Relaxed structures: I4/mcm W2B(211) on P-6m2 WC(10-10)

2 cells of W2B(211) on 8 of WC(10-10), with [11-3] along [1-21-3]; the film is strained by +0.2% and −1.1% in the plane and +0.5% along its normal. The learned potential PET-MAD placed the film on the substrate, for up to three pairs of terminations. DFT then relaxed up to 6 Å on each side of the interface, with the rest of the substrate held and the rest of the film rigid, and the same atoms of each slab alone.

The interface (24 B, 40 C and 88 W atoms), relaxed in r2SCAN+rVV10:
152
Lattice="-5.6658 5.8098 0 -8.4986 -2.9049 0 0 0 38.4" pbc="T T F"
W -8.501 0 7.156
W -5.668 0 7.156
W -2.835 0 7.156
W -0.002 0 7.156
W -11.334 2.904 7.156
W -8.501 2.905 7.156
W -5.668 2.904 7.156
W -2.835 2.904 7.156
C -7.086 -1.453 7.883
C -4.253 -1.453 7.883
C -9.918 1.452 7.883
C -7.086 1.452 7.883
C -4.253 1.452 7.883
C -1.42 1.452 7.883
C -7.086 4.357 7.883
C -4.253 4.357 7.883
W -8.5 -1.452 9.587
W -5.667 -1.452 9.587
W -11.333 1.452 9.587
W -8.5 1.452 9.587
W -5.667 1.452 9.587
W -2.834 1.452 9.587
W -8.5 4.357 9.587
W -5.667 4.357 9.587
C -9.92 0 10.443
C -7.087 0 10.443
C -4.254 0 10.443
C -1.421 0 10.443
C -12.753 2.905 10.443
C -9.92 2.905 10.443
C -7.087 2.905 10.443
C -4.254 2.905 10.443
W -8.499 0 12.117
W -5.666 0 12.117
W -2.833 0 12.117
W 0 0 12.117
W -11.332 2.905 12.117
W -8.499 2.905 12.117
W -5.666 2.905 12.117
W -2.833 2.905 12.117
C -7.082 -1.453 12.956
C -4.249 -1.453 12.956
C -9.915 1.452 12.956
C -7.082 1.452 12.956
C -4.249 1.452 12.956
C -1.416 1.452 12.956
C -7.082 4.357 12.956
C -4.249 4.357 12.956
W -5.665 -1.453 14.631
W -8.496 -1.449 14.643
W -8.498 1.447 14.647
W -11.33 1.455 14.627
W -5.671 1.452 14.624
W -2.83 1.457 14.62
W -8.494 4.357 14.627
W -5.668 4.357 14.634
C -4.24 -0.001 15.421
C -4.264 2.896 15.425
C -9.902 0.005 15.492
C -7.09 0.002 15.495
C -1.407 0.008 15.473
C -12.747 2.909 15.46
C -9.918 2.896 15.479
C -7.083 2.909 15.494
W -5.646 -0.019 17.116
W -2.844 0.015 17.098
W -11.325 2.888 17.135
W -5.657 2.9 17.144
W -2.846 2.886 17.114
W -8.502 -2.897 17.163
W -8.502 0.025 17.189
W -8.498 2.909 17.18
C -4.232 1.424 17.836
C -9.911 4.344 17.792
C -4.267 4.314 17.773
C -9.907 -1.437 17.999
C -7.056 -1.447 17.987
C -7.151 4.426 17.975
C -9.962 1.477 18.1
C -6.988 1.461 18.13
B -7.375 -2.266 19.353
B -6.141 2.157 19.418
W -8.97 4.361 19.607
W -10.403 -0.046 19.668
W -4.907 4.086 19.709
W -6.389 -0.255 19.766
W -1.198 0.145 19.783
W -8.348 1.591 19.828
W -4.004 1.226 19.888
W -10.969 2.62 20.233
B -7.043 3.457 20.438
B -8.467 -0.857 20.461
B -2.809 -0.237 21.566
B -9.886 1.141 21.645
W -7.343 -2.368 21.685
W -5.901 2.001 21.723
W -4.979 -0.826 22.016
W -3.594 3.487 22.028
W -1.62 1.641 22.094
W -8.715 3.103 22.08
W -7.769 0.231 22.403
W -6.364 4.583 22.399
B -3.832 1.144 22.483
B -10.944 2.602 22.536
B -6.616 -1.313 23.735
B -5.214 3.058 23.766
W -2.701 -0.37 23.912
W -9.78 1.081 23.933
W -5.483 0.693 24.2
W -12.573 2.149 24.204
W -8.827 -1.788 24.322
W -7.415 2.563 24.328
W -3.141 2.203 24.601
W -10.223 3.655 24.601
B -7.701 0.197 24.744
B -6.285 4.554 24.744
B -2.009 0.692 25.998
B -9.091 2.144 25.998
W -6.574 -1.313 26.142
W -5.157 3.044 26.142
W -9.356 -0.217 26.438
W -7.94 4.14 26.438
W -4.227 0.164 26.506
W -11.309 1.617 26.506
W -7 1.268 26.799
W -5.584 5.626 26.799
B -3.055 2.126 26.924
B -10.137 3.579 26.924
B -5.909 -0.231 28.227
B -4.492 4.126 28.227
W -1.923 0.65 28.404
W -9.006 2.103 28.404
W -8.125 -0.779 28.738
W -4.675 1.73 28.673
W -11.757 3.182 28.673
W -6.709 3.579 28.738
W -3.796 -1.117 28.946
W -10.878 0.335 28.946
B -6.913 1.187 29.102
B -5.497 5.545 29.102
W -5.819 -0.294 30.571
W -4.403 4.063 30.571
B -9.863 -1.038 30.848
W -8.599 0.87 30.777
B -8.446 3.319 30.848
W -7.183 5.227 30.777
W -3.534 1.269 30.914
W -10.617 2.722 30.914
W -7.759 -2.004 31.018
W -6.342 2.353 31.018
B -3.753 -1.06 31.252
B -10.835 0.393 31.252

The strained slab of I4/mcm W2B(211) alone (24 B and 48 W atoms), relaxed in r2SCAN+rVV10:
72
Lattice="-5.6658 5.8098 0 -8.4986 -2.9049 0 0 0 25.6" pbc="T T F"
B -7.689 -2.41 6.902
B -6.273 1.947 6.902
B -8.689 -0.971 7.23
W -6.505 -0.385 7.243
W -10.793 -0.019 7.16
B -7.273 3.386 7.23
W -5.088 3.972 7.243
W -9.377 4.338 7.16
W -1.426 0.022 7.38
W -8.508 1.475 7.38
W -4.243 1.175 7.578
W -11.325 2.627 7.578
B -3.134 -0.333 9.03
B -10.216 1.119 9.03
W -7.696 -2.341 9.213
W -6.28 2.017 9.213
W -1.958 1.661 9.434
W -9.041 3.114 9.434
W -5.376 -0.84 9.51
W -3.959 3.518 9.51
W -8.137 0.223 9.764
W -6.721 4.58 9.764
B -4.193 1.153 9.94
B -11.275 2.605 9.94
B -7.003 -1.276 11.219
B -5.586 3.082 11.219
W -3.053 -0.372 11.358
W -10.135 1.081 11.358
W -5.854 0.698 11.644
W -12.936 2.15 11.644
W -9.204 -1.793 11.761
W -7.787 2.564 11.761
W -3.504 2.202 12.029
W -10.587 3.655 12.029
B -8.065 0.197 12.172
B -6.649 4.554 12.172
B -2.373 0.692 13.426
B -9.455 2.144 13.426
W -6.938 -1.314 13.569
W -5.521 3.044 13.569
W -9.72 -0.217 13.865
W -4.591 0.164 13.934
W -11.673 1.616 13.934
W -8.304 4.14 13.865
W -7.364 1.268 14.226
W -5.948 5.625 14.226
B -3.419 2.126 14.351
B -10.501 3.578 14.351
B -6.273 -0.232 15.654
B -4.856 4.126 15.654
W -2.287 0.65 15.832
W -9.37 2.102 15.832
W -5.038 1.729 16.1
W -12.121 3.182 16.1
W -8.489 -0.779 16.166
W -7.073 3.578 16.166
W -4.16 -1.117 16.373
W -11.242 0.335 16.373
B -7.277 1.187 16.53
B -5.86 5.545 16.53
W -6.183 -0.294 17.998
W -4.767 4.063 17.998
W -1.881 -0.583 18.204
W -8.963 0.87 18.204
B -10.226 -1.038 18.275
W -3.898 1.269 18.341
W -10.98 2.721 18.341
B -8.81 3.319 18.275
W -8.123 -2.004 18.445
W -6.706 2.353 18.445
B -4.117 -1.06 18.679
B -11.199 0.393 18.679
